Relaxed structures: amorphous C60H40 at 1.888 g/cm³

A learned potential made each cell by melting and quenching, and DFT then relaxed it at 0 K.

A cell of the glass, at a fixed density (84 C and 56 H atoms), relaxed in r2SCAN+rVV10:
140
Lattice="9.7855 0 0 0 9.7855 0 0 0 9.7855" pbc="T T T"
C 3.755 8.446 0.096
H 0.355 2.318 0.151
C 6.976 8.222 0.341
H 3.428 0.748 0.393
H 8.412 2.558 0.529
C 0.935 7.116 0.498
H 9.075 4.604 0.589
C 1.782 4.837 0.587
H 6.756 7.194 0.553
H 6.777 1.46 0.668
C 6.922 4.643 0.666
C 8.254 5.306 0.717
C 0.312 9.6 0.687
H 7.958 8.431 0.755
C 9.352 2.154 0.885
H 6.255 8.846 0.866
C 3.818 3.546 1.046
C 1.368 6.003 1.237
C 5.021 6.163 1.202
C 0.437 8.278 1.182
C 9.253 0.73 1.257
C 2.536 3.855 1.391
H 5.37 0.825 1.488
C 3.748 8.133 1.545
C 6.267 1.44 1.612
C 5.95 5.197 1.606
H 8.388 5.874 1.639
H 2.347 9.619 1.741
H 5.942 2.446 1.833
H 9.609 2.741 1.766
H 3.226 1.501 1.853
H 4.453 3.235 1.858
C 4.454 7.029 2.159
C 8.391 0.315 2.331
C 3.057 9.05 2.314
C 2.096 3.102 2.523
H 9.629 4.465 2.454
C 7.129 0.839 2.646
C 2.577 1.848 2.635
C 0.091 8.158 2.563
H 7.494 3.212 2.68
C 1.335 6.011 2.738
C 6.134 4.886 2.96
H 2.365 5.908 3.103
C 8.881 9.043 3.115
C 0.514 4.793 3.241
C 0.684 7.204 3.353
C 7.047 3.791 3.483
H 4.854 1.893 3.554
H 9.574 2.156 3.562
C 4.677 6.776 3.592
C 3.171 9.506 3.62
C 1.36 3.636 3.68
C 2.372 0.974 3.763
C 6.565 0.616 3.899
C 5.484 5.666 3.9
H 7.893 4.29 3.967
H 3.201 4.721 4.069
H 9.673 5.099 4.066
C 0.537 2.509 4.287
C 8.232 8.708 4.298
C 5.554 1.645 4.363
H 8.033 6.679 4.533
C 6.465 2.906 4.64
C 2.518 4.048 4.582
C 1.4 1.324 4.65
C 0.331 7.116 4.744
C 3.935 8.937 4.657
C 7.13 9.442 4.727
H 3.095 3.162 4.819
C 4.318 7.598 4.793
C 8.675 7.461 4.978
H 9.744 2.86 5.14
H 7.347 2.49 5.16
C 5.798 5.292 5.317
C 5.749 3.83 5.507
H 2.196 4.521 5.497
H 8.813 5.244 5.487
H 2.192 6.505 5.54
C 4.742 1.253 5.599
H 6.785 5.713 5.567
H 0.222 9.68 5.643
C 1.12 6.534 5.699
H 6.662 9.246 5.679
C 4.24 9.752 5.784
C 1.023 0.598 5.891
H 8.458 7.454 6.043
C 4.411 7.123 6.166
H 1.861 9.774 6.234
C 4.787 5.77 6.262
H 2.151 2.741 6.39
C 4.802 3.522 6.42
C 9.157 5.185 6.504
C 4.413 2.155 6.614
H 0.711 3.619 6.734
H 6.852 7.781 6.694
C 0.54 5.785 6.809
H 8.549 9.344 6.754
H 8.061 3.434 6.919
C 4.224 4.751 6.921
C 0.557 1.557 6.959
C 1.345 2.828 7.108
H 0.345 7.991 7.06
C 4.03 9.245 7.099
C 4.133 7.87 7.344
C 8.269 0.343 7.434
C 8.324 4.388 7.381
C 9.141 1.446 7.551
H 3.38 4.86 7.569
H 7.366 4.867 7.593
C 3.698 1.724 7.745
C 6.923 7.546 7.74
H 6.879 6.502 7.992
C 3.736 0.384 8.119
C 0.571 8.191 8.093
H 1.434 8.862 8.109
C 1.039 5.741 8.233
C 7.315 0.082 8.346
H 8.879 2.176 8.298
H 5.718 2.331 8.327
H 8.843 4.219 8.317
C 1.973 3.333 8.385
H 9.526 8.729 8.534
C 3.188 2.756 8.646
C 6.981 8.504 8.667
H 2.902 6.968 8.771
C 3.925 7.372 8.836
C 0.868 6.978 8.877
H 7.548 3.299 9.031
C 1.557 4.625 8.978
H 5.644 6.016 8.969
H 7.092 0.843 9.076
C 5.53 3.007 9.143
H 4.143 5.304 9.32
C 4.232 3.213 9.528
C 4.719 6.208 9.492
C 3.577 9.74 9.466
C 6.695 3.652 9.572
H 0.931 0.165 9.659
H 8.353 6.028 9.683

A cell of the glass, at a fixed density (84 C and 56 H atoms), relaxed in r2SCAN+rVV10:
140
Lattice="9.7855 0 0 0 9.7855 0 0 0 9.7855" pbc="T T T"
H 9.263 2.087 0.015
C 5.038 4.949 0.045
C 1.081 5.496 0.007
H 8.757 0.443 0.145
H 7.756 4.188 0.115
H 4.823 1.098 0.384
C 8.506 1.445 0.447
C 9.583 5.165 0.429
C 2.927 0.11 0.462
H 4.054 4.748 0.467
H 1.358 1.927 0.649
C 6.398 2.847 0.578
H 2.822 6.641 0.752
C 0.834 8.688 0.778
C 4.182 0.438 0.943
C 6.195 7.171 0.912
H 6.921 5.249 1.016
H 5.272 7.762 1.002
C 5.924 5.679 1.107
C 2.043 5.95 1.052
C 8.459 7.764 1.146
C 2.064 9.113 1.271
H 0.942 3.458 1.362
H 2.548 5.059 1.446
H 9.27 5.533 1.389
C 1.253 2.445 1.597
C 9.676 8.135 1.675
H 6.641 9.676 1.687
H 1.504 6.381 1.885
C 7.301 7.559 1.883
C 8.612 1.536 1.975
C 6.599 3.066 1.958
H 2.245 2.465 2.063
C 4.617 9.697 2.146
H 8.345 0.553 2.398
C 5.387 5.243 2.412
C 0.266 1.747 2.508
C 6.017 0.103 2.553
C 7.656 2.474 2.599
H 8.167 4.965 2.63
C 2.428 8.766 2.582
H 6.187 1.16 2.733
C 5.599 3.847 2.71
H 0.675 0.773 2.773
H 0.804 4.633 2.756
C 3.72 9.015 2.955
H 2.975 4.139 3.104
C 0.054 8.072 3.071
H 4.825 7.118 3.198
C 7.376 7.98 3.205
C 4.753 6.048 3.309
H 0.187 2.298 3.447
C 4.791 3.27 3.64
C 0.216 4.834 3.633
C 8.688 5.012 3.577
C 1.475 8.128 3.576
H 7.779 2.636 3.666
H 1.803 7.081 3.71
C 6.52 9.079 3.706
C 8.668 8.013 3.822
H 4.081 8.692 3.913
C 3.585 4.072 4.032
C 4.899 2.014 4.262
H 5.887 1.614 4.4
C 3.99 5.463 4.364
H 6.959 5.819 4.483
H 0.744 4.856 4.57
C 3.834 1.351 4.778
C 7.821 5.209 4.76
C 2.551 1.985 4.948
C 1.706 8.793 4.948
C 2.732 3.39 4.995
H 7.393 4.227 5.003
H 2.727 9.107 4.995
C 6.649 9.382 5.022
C 0.816 0.13 5.266
H 4.028 0.418 5.292
H 0.473 6.73 5.28
H 4.714 7.9 5.307
C 8.686 8.218 5.333
C 1.319 1.473 5.416
C 3.614 6.046 5.545
H 6.758 7.299 5.465
C 9.286 9.634 5.482
H 1.6 8.058 5.734
C 7.05 0.796 5.821
C 7.185 8.242 5.814
C 8.406 0.901 5.909
C 9.407 6.97 5.906
C 4.04 7.348 5.947
C 2.202 4.083 6.046
C 8.567 5.695 5.982
H 6.102 3.61 6.065
C 0.533 2.353 6.201
H 9.279 4.915 6.209
C 2.727 5.342 6.447
C 9.016 2.008 6.623
C 1.127 3.503 6.729
H 4.499 3.64 6.783
H 7.908 5.715 6.847
H 5.34 1.545 6.872
C 5.54 3.946 6.934
H 5.523 5.038 6.933
H 0.011 7.161 6.909
C 6.334 1.152 7.091
C 3.617 7.895 7.092
C 6.639 8.435 7.208
H 2.932 1.776 7.272
H 3.905 8.908 7.347
H 0.933 0.387 7.523
H 6.596 6.318 7.549
C 8.392 2.698 7.639
C 2.408 5.805 7.696
H 8.834 8.701 7.679
C 6.177 9.589 7.7
C 0.612 4.125 7.862
C 6.292 7.24 8.045
C 7.027 2.21 8.105
C 2.864 7.155 8.115
H 5.216 7.181 8.12
C 6.063 3.358 8.172
C 3.177 1.704 8.327
C 9.123 3.729 8.33
H 4.252 1.595 8.428
H 1.99 7.721 8.442
C 1.294 0.074 8.487
C 1.407 5.136 8.481
H 5.625 9.524 8.638
C 9.103 8.414 8.678
H 2.927 2.661 8.807
H 4.877 5.546 8.938
C 2.444 0.592 8.988
H 3.486 7.139 9.024
C 0.492 8.928 9.212
C 6.882 7.381 9.369
C 5.715 3.682 9.453
C 8.713 4.395 9.487
C 8.177 7.807 9.538
C 7.132 1.77 9.634
H 6.556 0.847 9.727

A cell of the glass, at a fixed density (84 C and 56 H atoms), relaxed in r2SCAN+rVV10:
140
Lattice="9.7855 0 0 0 9.7855 0 0 0 9.7855" pbc="T T T"
H 9.614 6.05 0.12
C 8.081 9.032 0.084
H 5.816 4.164 0.24
C 0.633 6.737 0.265
C 4.442 1.568 0.377
C 7.227 6.874 0.375
H 9.01 9.435 0.493
H 4.802 5.881 0.575
C 1.897 6.097 0.714
H 0.339 7.668 0.729
C 2.778 8.267 0.71
C 3.488 2.637 0.753
H 3.574 8.982 0.843
H 5.771 0.108 0.894
H 6.932 1.766 0.86
H 1.874 5.04 0.945
C 7.577 5.686 0.882
H 1.855 8.815 0.934
C 7.222 2.788 1.026
H 8.298 2.808 0.955
H 2.134 0.963 1.085
C 7.409 8.115 1.135
C 5.223 0.966 1.268
H 9.625 1.358 1.399
H 3.958 3.404 1.38
C 2.394 1.936 1.486
C 2.778 7.008 1.488
H 6.447 8.53 1.469
H 4.62 8.931 1.933
H 7.477 0.552 2.093
C 7.901 5.478 2.265
C 9.341 1.538 2.442
C 6.811 3.235 2.417
C 8.237 7.901 2.372
H 8.999 2.563 2.522
C 1.829 2.301 2.634
C 3.426 6.728 2.629
C 5.314 1.302 2.686
C 8.27 0.56 2.825
H 2.817 4.169 2.761
H 1.059 4.263 2.935
C 8.465 6.623 2.898
C 7.643 4.318 3.013
C 4.809 8.8 2.974
C 8.777 8.974 3.041
C 5.773 2.602 3.104
H 5.509 5.082 3.098
H 3.195 5.779 3.084
C 1.953 3.676 3.191
C 0.782 1.45 3.258
H 2.453 8.76 3.34
C 4.387 7.518 3.405
C 5.144 0.234 3.597
H 2.976 0.571 3.843
H 7.788 0.861 3.76
C 5.074 4.683 3.999
C 0.007 8.819 4.001
C 0.966 0.178 4.124
C 9.215 6.485 4.084
C 2.364 9.511 4.117
C 5.067 3.317 4.197
H 2.038 3.709 4.276
C 8.19 4.26 4.326
H 6.692 8.067 4.532
C 4.874 6.987 4.564
C 0.179 7.565 4.612
C 0.669 1.523 4.719
H 7.464 2.269 4.758
C 9.124 5.236 4.767
C 4.591 5.604 4.927
C 5.01 0.358 5.053
H 9.476 1.7 5.098
H 2.724 9.089 5.05
H 1.466 2.007 5.263
C 4.317 2.813 5.314
C 7.756 3.189 5.276
C 5.938 7.769 5.278
H 2.127 7.319 5.455
C 4.296 1.439 5.71
H 6.792 3.508 5.72
H 8.352 0.534 5.759
C 1.085 7.35 5.815
C 5.232 8.989 5.81
C 0.104 5.066 5.948
C 3.908 5.152 6.026
H 7.531 6.496 6.067
C 3.629 3.776 6.178
C 8.673 2.958 6.389
C 6.614 6.997 6.352
H 1.051 8.221 6.477
H 8.221 8.322 6.474
H 0.059 0.246 6.608
C 0.905 6.055 6.579
C 9.622 3.891 6.694
H 3.509 5.853 6.745
C 8.791 0.457 6.759
C 3.438 1.09 6.798
H 6.596 1.456 7
C 4.599 8.8 7.029
C 2.689 3.372 7.168
H 6.999 9.27 7.238
C 2.472 1.99 7.35
C 8.057 9.035 7.285
C 8.617 1.853 7.403
C 3.496 9.585 7.365
H 7.584 5.157 7.45
H 6.374 3.847 7.576
C 6.27 7.133 7.639
C 1.517 5.734 7.819
C 7.128 1.841 7.879
C 0.482 3.585 7.873
C 4.981 7.737 7.895
C 1.376 1.427 8.083
C 1.778 4.248 8.069
H 9.058 5.717 8.156
C 0.104 2.229 8.326
H 5.309 2.748 8.344
C 6.357 3.054 8.329
C 8.001 5.599 8.344
C 2.545 9.099 8.274
H 9.339 7.882 8.528
C 1.468 0.133 8.563
H 6.991 1.071 8.628
C 8.317 8.257 8.557
H 5.299 5.467 8.711
C 7.369 6.957 8.658
C 4.111 7.189 8.767
C 1.739 6.643 9.025
C 2.764 7.816 9.023
H 2.092 4.136 9.1
H 4.4 1.172 9.156
H 3.671 5.146 9.244
H 0.647 9.538 9.155
C 4.486 5.857 9.316
H 9.645 2.146 9.392
H 3.154 3.113 9.625
C 7.826 4.718 9.569
H 7.445 0.107 9.695
C 6.716 3.673 9.668
H 8.781 4.201 9.733

A cell of the glass, at a fixed density (84 C and 56 H atoms), relaxed in r2SCAN+rVV10:
140
Lattice="9.7855 0 0 0 9.7855 0 0 0 9.7855" pbc="T T T"
C 5.735 0.996 0.143
C 4.406 1.434 0.073
H 5.777 7.381 0.059
H 3.253 3.188 0.227
H 4.787 8.842 0.343
C 4.17 2.713 0.527
H 8.653 6.383 0.52
H 2.03 6.702 0.503
C 0.981 2.452 0.594
H 3.137 8.489 0.646
H 0.416 0.228 0.692
H 0.391 3.337 0.734
C 7.941 9.075 0.694
H 8.649 1.304 0.841
C 6.408 7.004 0.845
C 1.428 5.88 0.895
C 6.585 1.497 1.1
C 5.162 3.447 1.161
C 4.983 4.895 1.215
C 7.852 0.709 1.31
H 2.315 3.958 1.325
C 6.2 5.685 1.289
C 3.795 5.515 1.402
H 3.85 6.601 1.416
C 7.397 7.854 1.376
C 0.943 0.373 1.62
C 6.361 2.81 1.591
H 0.736 6.323 1.6
H 0.616 8.114 1.617
C 2.433 4.963 1.718
C 1.248 1.68 1.789
C 7.248 5.069 2.01
C 1.199 8.863 2.136
C 7.4 3.656 2.162
C 7.967 7.363 2.569
C 8.14 5.948 2.657
H 2.541 7.373 2.698
H 4.799 8.795 2.666
C 8.126 0.736 2.781
H 2.86 2.559 2.786
C 8.566 3.203 2.815
C 2.242 8.408 2.844
H 4.485 0.745 2.883
C 1.811 2.33 2.993
C 9.6 4.101 3.16
C 2.19 4.803 3.245
C 9.322 5.436 3.189
H 4.585 6.391 3.297
C 8.613 1.894 3.38
H 4.934 3.881 3.355
C 4.43 9.547 3.372
H 0.3 6.118 3.52
C 1.203 3.659 3.605
C 8.24 8.159 3.683
H 1.829 1.59 3.783
C 2.993 9.206 3.772
C 8.143 9.506 3.765
H 5.774 2.528 4.113
H 1.589 7.269 4.149
H 4.029 2.662 4.236
C 4.946 3.24 4.225
C 4.207 5.994 4.227
C 2.954 5.354 4.27
H 5.94 7.618 4.339
H 6.218 5.663 4.589
H 8.326 7.625 4.62
C 9.036 1.619 4.738
C 5.101 9.456 4.691
H 0.417 9.335 4.852
C 2.476 9.586 4.98
C 8.204 0.411 5.083
C 1.042 3.331 5.091
H 0.112 7.188 5.054
C 1.171 7.437 5.123
C 5.636 8.309 5.112
C 5.308 5.538 5.203
H 7.191 0.764 5.308
C 5.121 4.06 5.449
C 0.216 2.21 5.524
H 7.733 4.553 5.463
H 9.365 5.235 5.52
C 1.199 8.916 5.486
C 4.576 0.677 5.594
C 3.249 0.771 5.73
C 2.47 5.252 5.685
H 8.507 9.552 5.893
C 1.604 4.112 6.038
C 8.403 5.221 6.004
H 7.983 6.223 6.051
C 1.706 6.475 6.076
H 5.276 1.248 6.175
H 2.78 1.433 6.449
H 3.326 5.211 6.365
H 3.507 7.883 6.443
C 5.592 6.275 6.484
C 5.603 7.77 6.517
H 6.692 2.147 6.695
C 5.053 3.553 6.682
C 0.446 1.761 6.905
H 4.646 2.57 6.859
C 0.633 8.981 6.915
H 8.324 2.606 7.033
H 8.538 4.854 7.014
H 6.474 8.097 7.106
C 4.259 8.187 7.181
H 4.204 9.26 7.21
C 1.159 6.517 7.332
C 0.064 0.412 7.41
C 1.264 4.037 7.45
C 7.409 2.291 7.507
C 5.86 5.636 7.616
C 0.491 7.779 7.662
H 5.556 0.57 7.916
C 0.961 2.651 7.856
C 5.619 4.208 7.869
C 1.148 5.264 8.129
C 7.584 1 8.239
C 8.767 0.291 8.401
C 6.894 3.454 8.381
H 6.245 6.21 8.449
H 2.744 7.448 8.423
H 7.701 4.175 8.526
C 3.785 7.744 8.548
H 8.456 6.06 8.604
C 6.292 0.349 8.692
H 4.89 4.153 8.683
H 6.397 9.056 8.735
H 4.257 6.823 8.906
H 1.583 9.644 8.891
C 9.623 7.793 9.013
C 2.144 0.757 9.073
C 1.357 2.031 9.145
C 8.683 8.937 9.312
C 3.428 0.487 9.364
H 6.673 3.091 9.364
C 9.167 6.394 9.363
C 0.535 5.397 9.491
C 3.817 8.813 9.641
H 0.018 4.474 9.721
H 0.68 8.015 9.693

A cell of the glass, at a fixed density (84 C and 56 H atoms), relaxed in r2SCAN+rVV10:
140
Lattice="9.7855 0 0 0 9.7855 0 0 0 9.7855" pbc="T T T"
H 3.102 4.682 0.031
C 5.871 7.046 0.113
C 2.402 2.155 0.227
H 6.272 2.809 0.18
C 1.298 2.935 0.22
C 7.987 8.444 0.22
C 5.516 3.587 0.288
H 3.952 6.24 0.298
H 0.542 7.085 0.389
H 6.064 4.509 0.466
C 0.066 0.348 0.611
H 1.905 8.916 0.622
H 3.751 0.021 0.741
H 9.436 5.168 0.69
C 1.555 6.859 0.74
H 7.362 0.998 0.821
C 4.81 6.592 0.841
C 7.027 7.583 0.785
C 4.367 0.899 0.886
C 3.545 2.151 1.206
H 3.283 8.048 1.213
C 8.862 9.201 1.183
H 0.787 0.746 1.316
C 1.265 3.905 1.348
C 2.206 8.137 1.338
H 7.927 3.271 1.444
C 4.623 3.304 1.475
H 5.12 0.676 1.637
H 7.22 4.847 1.623
C 0.167 4.867 1.603
C 1.477 5.606 1.634
C 7.8 0.53 1.702
H 4.045 4.193 1.71
C 7.685 4.042 2.186
C 4.806 6.407 2.236
C 7.092 7.339 2.205
H 7.02 0.05 2.285
H 8.301 1.296 2.287
C 2.76 2.263 2.518
C 9.259 8.502 2.452
C 1.778 3.173 2.561
C 5.444 2.968 2.744
C 8.991 4.605 2.708
C 1.977 8.731 2.723
C 2.255 5.825 2.863
C 6.059 6.614 2.86
H 4.054 8.883 2.939
C 3.711 6.035 3.039
C 8.153 7.807 3.017
C 6.683 3.418 3.148
H 8.801 5.537 3.201
C 0.626 8.722 3.207
H 9.445 3.935 3.422
C 3.108 9.161 3.399
H 1.389 3.458 3.525
C 3.524 1.693 3.603
C 4.831 2.03 3.625
H 6.025 0.325 3.865
H 8.713 0.657 3.876
H 0.57 1.219 3.913
C 1.669 5.935 4.071
C 6.288 6.035 4.116
H 0.611 5.891 4.24
C 8.284 7.327 4.342
C 3.255 0.466 4.44
C 3.942 5.934 4.428
C 9.593 0.707 4.51
C 5.634 1.139 4.503
C 7.159 3.043 4.52
C 7.569 6.173 4.705
H 6.376 8.539 4.67
C 0.319 9.025 4.67
C 5.194 5.702 4.926
H 2.351 0.565 5.029
C 6.811 1.858 5.107
C 2.664 6.21 5.118
H 2.078 2.467 5.169
C 8.201 3.809 5.248
C 9.247 7.894 5.208
H 2.673 7.301 5.325
H 1.231 9.016 5.265
C 4.522 0.538 5.4
H 4.785 3.308 5.511
C 8.235 5.226 5.511
C 9.292 3.047 5.627
C 5.937 8.338 5.633
C 9.21 1.534 5.722
C 1.945 3.212 5.937
H 7.636 0.108 5.959
H 5.37 5.439 5.962
C 7.765 1.186 6.098
H 2.522 5.714 6.053
C 4.958 9.073 6.122
C 0.636 3.704 6.153
H 6.359 7.51 6.168
C 9.54 7.19 6.349
C 9.246 5.777 6.357
C 4.379 3.044 6.487
H 0.067 1.248 6.566
C 4.224 1.477 6.577
C 3.017 3.665 6.646
H 2.05 1.251 6.73
C 0.476 4.927 6.8
H 4.21 6.731 6.92
H 2.356 8.763 6.872
H 0.469 7.589 7.059
C 2.96 1.018 7.271
H 5.011 1.231 7.287
C 4.392 8.773 7.495
C 7.578 1.413 7.617
C 5.318 3.437 7.611
C 2.982 9.316 7.585
C 6.765 3.694 7.706
H 6.537 1.157 7.84
C 2.714 4.479 7.767
C 1.478 5.304 7.814
H 1.732 6.368 7.753
C 4.443 7.299 7.816
H 7.008 4.732 7.931
H 6.634 7.075 7.878
C 7.763 2.836 7.991
H 7.044 8.802 8.102
H 2.902 1.633 8.155
H 5.677 5.705 8.342
H 4.988 9.297 8.26
C 5.742 6.786 8.426
C 8.413 0.531 8.5
H 3.637 7.078 8.515
H 2.551 9.114 8.573
C 8.95 3.298 8.661
C 4.743 3.706 8.817
H 9 4.371 8.785
H 1.022 5.176 8.802
C 7.84 9.097 8.772
C 3.461 4.308 8.872
C 0.109 2.488 9.231
C 9.508 1.062 9.29
H 2.313 1.203 9.519
H 2.138 6.698 9.621
H 4.892 1.091 9.729

A cell of the glass, at a fixed density (84 C and 56 H atoms), relaxed in r2SCAN+rVV10:
140
Lattice="9.7855 0 0 0 9.7855 0 0 0 9.7855" pbc="T T T"
C 8.662 3.097 0.138
C 7.501 7.899 0.193
H 0.203 8.256 0.159
C 6.106 0.42 0.417
H 0.362 6.176 0.516
C 3.773 9.534 0.548
C 2.447 4.158 0.613
C 6.413 7.118 0.595
C 5.169 9.223 0.634
H 7.801 2.791 0.726
C 6.711 5.662 0.744
C 5.56 4.693 0.833
C 0.144 3.173 0.936
H 5.956 3.686 0.969
C 5.301 7.832 1.026
C 2.36 5.568 1.125
C 3.087 8.445 1.113
C 7.893 8.876 1.197
C 7.319 0.311 1.265
H 0.391 2.189 1.324
C 4 7.379 1.316
C 1.032 6.176 1.388
C 3.577 6.052 1.518
C 2.917 3.304 1.72
H 0.042 3.837 1.787
H 8.452 6.201 1.932
H 2.341 2.437 1.995
C 4.588 5.032 1.963
C 7.595 5.536 1.988
H 8.498 8.462 1.996
H 7.935 4.51 2.109
H 0.57 5.448 2.068
C 1.973 8.42 2.057
H 9.573 9.578 2.105
C 1.069 7.438 2.173
H 5.402 1.563 2.276
C 7.481 1.299 2.372
C 3.847 3.835 2.498
C 9.742 0.559 2.826
C 6.307 1.872 2.784
H 5.16 5.496 2.767
H 7.049 5.8 2.895
H 0.404 7.473 3.028
C 8.78 1.499 3.064
C 2.229 9.44 3.075
C 1.266 0.595 3.348
H 6.156 7.586 3.305
H 4.144 0.68 3.415
H 3.184 6.665 3.523
C 3.618 9.521 3.527
H 6.272 9.305 3.646
C 9.197 2.696 3.833
C 6.114 2.741 3.875
C 3.842 3.571 3.928
C 4.33 8.437 3.92
C 1.655 1.772 3.978
C 5.805 8.38 3.971
C 0.823 2.831 4.104
H 2.69 1.858 4.246
C 7.009 3.593 4.428
C 8.389 3.689 4.354
C 3.634 7.2 4.365
C 4.842 2.959 4.542
H 5.179 5.643 4.552
C 1.395 4.031 4.674
C 2.811 4.258 4.73
H 8.086 8.185 4.706
H 0.011 7.545 4.765
H 2.774 7.506 4.963
H 6.154 8.118 4.969
H 7.165 0.453 5.051
H 6.548 4.291 5.11
C 8.765 7.43 5.075
C 4.43 6.137 5.168
H 7.13 6.072 5.244
C 8.89 4.725 5.335
C 0.569 4.915 5.318
C 8.205 6.086 5.362
H 4.856 2.901 5.624
C 3.3 5.239 5.557
H 2.571 9.55 5.667
H 9.461 9.619 5.697
H 2.001 2.153 5.933
H 4.932 6.571 6.036
C 6.852 0.493 6.09
H 6.032 1.206 6.172
C 1.084 5.821 6.266
H 3.625 1.686 6.406
H 4.516 8.37 6.431
H 6.469 9.302 6.383
C 9.297 0.496 6.537
C 2.458 5.818 6.541
C 8.652 6.938 6.54
H 8.873 3.033 6.636
C 8.542 4.057 6.731
C 2.574 9.27 6.727
C 2.622 1.896 6.771
H 1.949 8.392 6.796
C 8.006 0.862 6.933
H 6.671 5.135 6.9
C 0.229 6.629 7.027
C 7.128 4.181 7.137
C 4.009 9.014 7.144
H 4.568 0.16 7.186
H 4.579 4.553 7.186
C 0.544 0.984 7.293
C 1.994 0.677 7.433
H 2.31 3.939 7.455
H 9.18 4.551 7.475
H 6.659 7.188 7.509
C 7.733 7.317 7.617
C 2.935 6.373 7.728
C 2.571 2.957 7.823
C 6.247 3.353 7.803
C 4.881 3.723 7.804
H 3.983 6.322 8
C 7.832 1.573 8.116
H 4.083 8.558 8.127
C 0.31 1.977 8.234
C 0.723 7.218 8.163
C 3.952 2.912 8.355
C 6.56 2.133 8.479
C 2.044 6.998 8.549
H 9.75 9.162 8.473
C 8.874 2.174 8.783
C 1.556 2.453 8.83
C 8.246 7.733 8.818
C 9.664 8.168 8.911
C 2.079 1.006 9.061
H 0.821 4.364 9.096
C 4.331 1.83 9.21
C 5.712 1.548 9.385
H 2.395 7.514 9.429
H 8.429 4.094 9.535
H 1.356 0.385 9.593
H 3.21 4.23 9.622
C 3.395 0.91 9.658
H 5.026 4.701 9.676
H 7.309 5.398 9.654
C 1.227 3.592 9.772
